Relaxed structures: I4/mcm Pt3Ge(101) on P63mc BeO(0001)A

1 cell of Pt3Ge(101) on 4 of BeO(0001)A, with [010] along [11-20]; the film is strained by −2.6% and −4.0% in the plane and +4.9% along its normal. The learned potential PET-MAD placed the film on the substrate, for up to three pairs of terminations. DFT then relaxed up to 6 Å on each side of the interface, with the rest of the substrate held and the rest of the film rigid, and the same atoms of each slab alone.

The interface (36 Be, 6 Ge, 36 O and 18 Pt atoms), relaxed in r2SCAN+rVV10:
96
Lattice="5.3774 0 0 -2.6887 4.657 0 0 0 46.08" pbc="T T F"
Be -1.344 2.332 6.533
O 4.033 0.873 7.099
O -0.081 3.062 7.099
O 2.77 3.061 7.099
O 1.344 0.78 7.255
Be 1.344 3.884 7.489
Be 2.596 1.503 7.75
Be -1.345 3.991 7.75
Be 0.093 1.503 7.752
O 1.343 3.883 9.239
O -0.001 1.554 9.364
O 2.688 1.554 9.363
O -1.346 3.882 9.362
Be 1.344 0.777 9.896
Be 4.032 0.769 9.861
Be 0.007 3.111 9.862
Be 2.68 3.111 9.862
O 1.344 0.776 11.512
O 4.033 0.776 11.512
O 0 3.105 11.512
O 2.689 3.105 11.512
Be 0 1.552 12.045
Be 2.689 1.552 12.045
Be -1.344 3.881 12.045
Be 1.344 3.881 12.045
O 0 1.552 13.695
O 2.689 1.552 13.695
O -1.344 3.881 13.695
O 1.344 3.881 13.695
Be 1.344 0.776 14.228
Be 4.033 0.776 14.228
Be 0 3.105 14.228
Be 2.689 3.105 14.228
O 1.344 0.776 15.878
O 4.033 0.776 15.878
O 0 3.105 15.878
O 2.689 3.105 15.878
Be 0 1.552 16.412
Be 2.689 1.552 16.412
Be -1.344 3.881 16.412
Be 1.344 3.881 16.412
O 0 1.552 18.062
O 2.689 1.552 18.062
O -1.344 3.881 18.062
O 1.344 3.881 18.062
Be 1.344 0.776 18.595
Be 4.033 0.776 18.595
Be 0 3.105 18.595
Be 2.689 3.105 18.595
O 1.344 0.776 20.245
O 4.033 0.776 20.245
O 0 3.105 20.245
O 2.689 3.105 20.245
Be 0 1.552 20.778
Be 2.689 1.552 20.778
Be -1.344 3.881 20.778
Be 1.344 3.881 20.778
O -0.004 1.547 22.423
O 2.687 1.554 22.419
O -1.335 3.882 22.418
O 1.345 3.881 22.415
Be 1.344 0.777 22.927
Be 4.023 0.752 22.983
Be 0.027 3.106 22.979
Be 2.679 3.122 22.97
O 1.339 0.779 24.589
O 3.996 0.803 24.625
O -0.007 3.065 24.619
O 2.737 3.117 24.587
Be -0.031 1.535 25.042
Be 2.679 1.601 25.025
Be -1.323 3.866 25.006
Ge 1.299 3.903 26.268
Pt 2.424 1.953 27.4
Pt -0.968 3.943 27.423
Pt -0.212 1.179 27.459
Ge -1.292 2.386 29.407
Pt 2.916 0.321 29.694
Pt 1.088 2.373 29.858
Pt -2.504 4.396 29.905
Ge 1.218 0.931 31.918
Pt -0.328 3.474 32.014
Pt 4.109 0.904 32.119
Pt 2.403 3.026 32.407
Pt 0.368 1.768 34.193
Pt 3.073 1.327 34.649
Pt -1.34 3.9 34.569
Ge 1.534 3.879 34.613
Pt -0.244 0.467 36.656
Pt 1.468 2.542 36.73
Ge -1.446 2.548 36.778
Pt -0.271 4.645 37.155
Pt 3.166 3.387 38.984
Pt 4.109 0.838 39.187
Pt 0.51 2.877 39.294
Ge 1.689 0.804 39.512

The strained slab of I4/mcm Pt3Ge(101) alone (6 Ge and 18 Pt atoms), relaxed in r2SCAN+rVV10:
24
Lattice="5.3774 0 0 -2.6887 4.657 0 0 0 25.6" pbc="T T F"
Ge 1.158 3.782 6.626
Pt 2.357 1.73 6.808
Pt -1.237 3.767 6.948
Pt -0.305 1.178 7.031
Pt 3.057 0.159 9.034
Ge -1.146 2.288 9.109
Pt 1.308 2.246 9.359
Pt -2.37 4.344 9.482
Pt -0.267 3.391 11.431
Ge 1.276 0.86 11.502
Pt 4.12 0.849 11.572
Pt 2.444 2.985 11.899
Pt 0.408 1.727 13.684
Pt 3.113 1.286 14.14
Ge 1.575 3.838 14.104
Pt -1.3 3.859 14.06
Pt -0.203 0.426 16.147
Pt 1.509 2.501 16.221
Ge -1.405 2.507 16.269
Pt -0.23 4.604 16.646
Pt 3.206 3.346 18.475
Pt 4.149 0.796 18.678
Pt 0.551 2.836 18.785
Ge 1.73 0.763 19.003

The interface (36 Be, 6 Ge, 36 O and 18 Pt atoms), relaxed in r2SCAN+rVV10:
96
Lattice="5.3774 0 0 -2.6887 4.657 0 0 0 46.08" pbc="T T F"
O 1.344 0.777 6.645
O -0.002 3.108 6.645
O 2.69 3.108 6.644
Be -1.345 3.884 7.049
Be 0.241 1.694 7.165
Be 2.448 1.693 7.162
Be 1.344 3.609 7.16
O -0.014 1.545 8.741
O 2.703 1.545 8.741
O 1.344 3.898 8.74
O -1.345 3.882 8.79
Be 1.344 0.745 9.299
Be 4.033 0.777 9.295
Be -0.028 3.122 9.298
Be 2.716 3.122 9.298
O 1.344 0.776 10.933
O 4.033 0.776 10.933
O 0 3.105 10.933
O 2.689 3.105 10.933
Be 0 1.552 11.466
Be 2.689 1.552 11.466
Be -1.344 3.881 11.466
Be 1.344 3.881 11.466
O 0 1.552 13.116
O 2.689 1.552 13.116
O -1.344 3.881 13.116
O 1.344 3.881 13.116
Be 1.344 0.776 13.649
Be 4.033 0.776 13.649
Be 0 3.105 13.649
Be 2.689 3.105 13.649
O 1.344 0.776 15.299
O 4.033 0.776 15.299
O 0 3.105 15.299
O 2.689 3.105 15.299
Be 0 1.552 15.832
Be 2.689 1.552 15.832
Be -1.344 3.881 15.832
Be 1.344 3.881 15.832
O 0 1.552 17.482
O 2.689 1.552 17.482
O -1.344 3.881 17.482
O 1.344 3.881 17.482
Be 1.344 0.776 18.015
Be 4.033 0.776 18.015
Be 0 3.105 18.015
Be 2.689 3.105 18.015
O 1.344 0.776 19.665
O 4.033 0.776 19.665
O 0 3.105 19.665
O 2.689 3.105 19.665
Be 0 1.552 20.198
Be 2.689 1.552 20.198
Be -1.344 3.881 20.198
Be 1.344 3.881 20.198
O -0.002 1.547 21.846
O 2.687 1.546 21.844
O -1.35 3.88 21.835
O 1.347 3.88 21.838
Be 1.344 0.77 22.39
Be 4.028 0.77 22.391
Be -0.004 3.109 22.369
Be 2.689 3.098 22.38
O 1.347 0.765 24.044
O 4.022 0.763 24.049
O -0.007 3.121 23.986
O 2.689 3.087 24.029
Be -0.004 1.571 24.54
Be 2.681 1.54 24.581
Be -1.342 3.87 24.581
Be 1.336 3.861 24.56
O 0.001 1.764 26.078
Pt 1.288 3.377 26.855
Pt -1.328 3.464 26.934
Pt 2.739 1.119 27.18
Ge -0.089 0.577 27.449
Pt -0.2 1.909 29.434
Ge 2.204 1.922 29.51
Pt 0.713 4.467 29.788
Pt -1.99 3.996 29.87
Pt 3.619 1.779 31.855
Ge -0.485 3.822 31.932
Pt 0.914 1.311 32.009
Pt 1.927 3.848 32.333
Pt 2.509 0.325 34.119
Ge 4.92 0.37 34.538
Pt 3.502 2.87 34.494
Pt 0.791 2.419 34.575
Pt 1.076 0.204 36.581
Ge 2.278 2.285 36.703
Pt 1.041 4.416 36.655
Pt -0.696 2.317 37.08
Pt 2.621 3.368 38.909
Pt 0.885 1.277 39.112
Pt 3.541 0.757 39.22
Ge -0.354 3.356 39.437
